Relaxed structures from a DFT study of Cu (Fm-3m); in shear on (001) along [100]

They can include metastable forms, forms that only their symmetry keeps from distorting, and reference structures, such as a clean host or a free molecule. Many lattices were held, and may come from another functional.

The crystal (Cu), relaxed in r2SCAN with its shear strain held at 1.4% and its other strains free:
{"group": "C2/m", "cell": {"a": 3.574, "b": 3.571, "c": 2.51, "beta": 134.58}, "sites": [["Cu", "2a", 0, 0, 0]]}

The crystal (Cu), relaxed in r2SCAN with its shear strain held at 3.5% and its other strains free:
{"group": "C2/m", "cell": {"a": 3.577, "b": 3.559, "c": 2.489, "beta": 133.9}, "sites": [["Cu", "2a", 0, 0, 0]]}

The crystal (Cu), relaxed in r2SCAN with its shear strain held at 7% and its other strains free:
{"group": "C2/m", "cell": {"a": 3.592, "b": 3.517, "c": 2.466, "beta": 132.66}, "sites": [["Cu", "2a", 0, 0, 0]]}

The crystal (Cu), relaxed in r2SCAN with its shear strain held at 10.5% and its other strains free:
{"group": "C2/m", "cell": {"a": 3.637, "b": 3.436, "c": 2.459, "beta": 131.54}, "sites": [["Cu", "2a", 0, 0, 0]]}

The crystal (Cu), relaxed in r2SCAN with its shear strain held at 8.75% and its other strains free:
{"group": "C2/m", "cell": {"a": 3.612, "b": 3.48, "c": 2.461, "beta": 132.09}, "sites": [["Cu", "2a", 0, 0, 0]]}

The crystal (Cu), relaxed in r2SCAN with its shear strain held at 12.25% and its other strains free:
{"group": "C2/m", "cell": {"a": 3.679, "b": 3.371, "c": 2.465, "beta": 131.1}, "sites": [["Cu", "2a", 0, 0, 0]]}

The crystal (Cu), relaxed in r2SCAN with its shear strain held at 11.24% and its other strains free:
{"group": "C2/m", "cell": {"a": 3.652, "b": 3.412, "c": 2.461, "beta": 131.34}, "sites": [["Cu", "2a", 0, 0, 0]]}

The crystal (Cu), relaxed in PBEsol with its shear strain held at 1.4% and its other strains free:
{"group": "C2/m", "cell": {"a": 3.564, "b": 3.561, "c": 2.503, "beta": 134.58}, "sites": [["Cu", "2a", 0, 0, 0]]}

The crystal (Cu), relaxed in PBEsol with its shear strain held at 3.5% and its other strains free:
{"group": "C2/m", "cell": {"a": 3.567, "b": 3.549, "c": 2.482, "beta": 133.9}, "sites": [["Cu", "2a", 0, 0, 0]]}

The crystal (Cu), relaxed in PBEsol with its shear strain held at 7% and its other strains free:
{"group": "C2/m", "cell": {"a": 3.583, "b": 3.507, "c": 2.458, "beta": 132.69}, "sites": [["Cu", "2a", 0, 0, 0]]}

The crystal (Cu), relaxed in PBEsol with its shear strain held at 10.5% and its other strains free:
{"group": "C2/m", "cell": {"a": 3.625, "b": 3.429, "c": 2.45, "beta": 131.56}, "sites": [["Cu", "2a", 0, 0, 0]]}

The crystal (Cu), relaxed in PBEsol with its shear strain held at 14% and its other strains free:
{"group": "C2/m", "cell": {"a": 3.758, "b": 3.23, "c": 2.491, "beta": 130.86}, "sites": [["Cu", "2a", 0, 0, 0]]}

The crystal (Cu), relaxed in PBEsol with its shear strain held at 8.75% and its other strains free:
{"group": "C2/m", "cell": {"a": 3.601, "b": 3.473, "c": 2.452, "beta": 132.11}, "sites": [["Cu", "2a", 0, 0, 0]]}

The crystal (Cu), relaxed in PBEsol with its shear strain held at 12.25% and its other strains free:
{"group": "C2/m", "cell": {"a": 3.666, "b": 3.367, "c": 2.456, "beta": 131.09}, "sites": [["Cu", "2a", 0, 0, 0]]}

The crystal (Cu), relaxed in PBEsol with its shear strain held at 11.24% and its other strains free:
{"group": "C2/m", "cell": {"a": 3.64, "b": 3.405, "c": 2.452, "beta": 131.35}, "sites": [["Cu", "2a", 0, 0, 0]]}

The crystal (Cu), relaxed in RPBE with its shear strain held at 1.4% and its other strains free:
{"group": "C2/m", "cell": {"a": 3.674, "b": 3.671, "c": 2.58, "beta": 134.58}, "sites": [["Cu", "2a", 0, 0, 0]]}

The crystal (Cu), relaxed in RPBE with its shear strain held at 3.5% and its other strains free:
{"group": "C2/m", "cell": {"a": 3.677, "b": 3.66, "c": 2.559, "beta": 133.9}, "sites": [["Cu", "2a", 0, 0, 0]]}

The crystal (Cu), relaxed in RPBE with its shear strain held at 7% and its other strains free:
{"group": "C2/m", "cell": {"a": 3.695, "b": 3.617, "c": 2.534, "beta": 132.7}, "sites": [["Cu", "2a", 0, 0, 0]]}

The crystal (Cu), relaxed in RPBE with its shear strain held at 10.5% and its other strains free:
{"group": "C2/m", "cell": {"a": 3.735, "b": 3.541, "c": 2.525, "beta": 131.55}, "sites": [["Cu", "2a", 0, 0, 0]]}

The crystal (Cu), relaxed in RPBE with its shear strain held at 14% and its other strains free:
{"group": "C2/m", "cell": {"a": 3.852, "b": 3.365, "c": 2.555, "beta": 130.79}, "sites": [["Cu", "2a", 0, 0, 0]]}

The crystal (Cu), relaxed in RPBE with its shear strain held at 8.75% and its other strains free:
{"group": "C2/m", "cell": {"a": 3.711, "b": 3.583, "c": 2.528, "beta": 132.11}, "sites": [["Cu", "2a", 0, 0, 0]]}

The crystal (Cu), relaxed in RPBE with its shear strain held at 12.25% and its other strains free:
{"group": "C2/m", "cell": {"a": 3.775, "b": 3.479, "c": 2.53, "beta": 131.08}, "sites": [["Cu", "2a", 0, 0, 0]]}

The crystal (Cu), relaxed in RPBE with its shear strain held at 11.34% and its other strains free:
{"group": "C2/m", "cell": {"a": 3.753, "b": 3.512, "c": 2.527, "beta": 131.32}, "sites": [["Cu", "2a", 0, 0, 0]]}
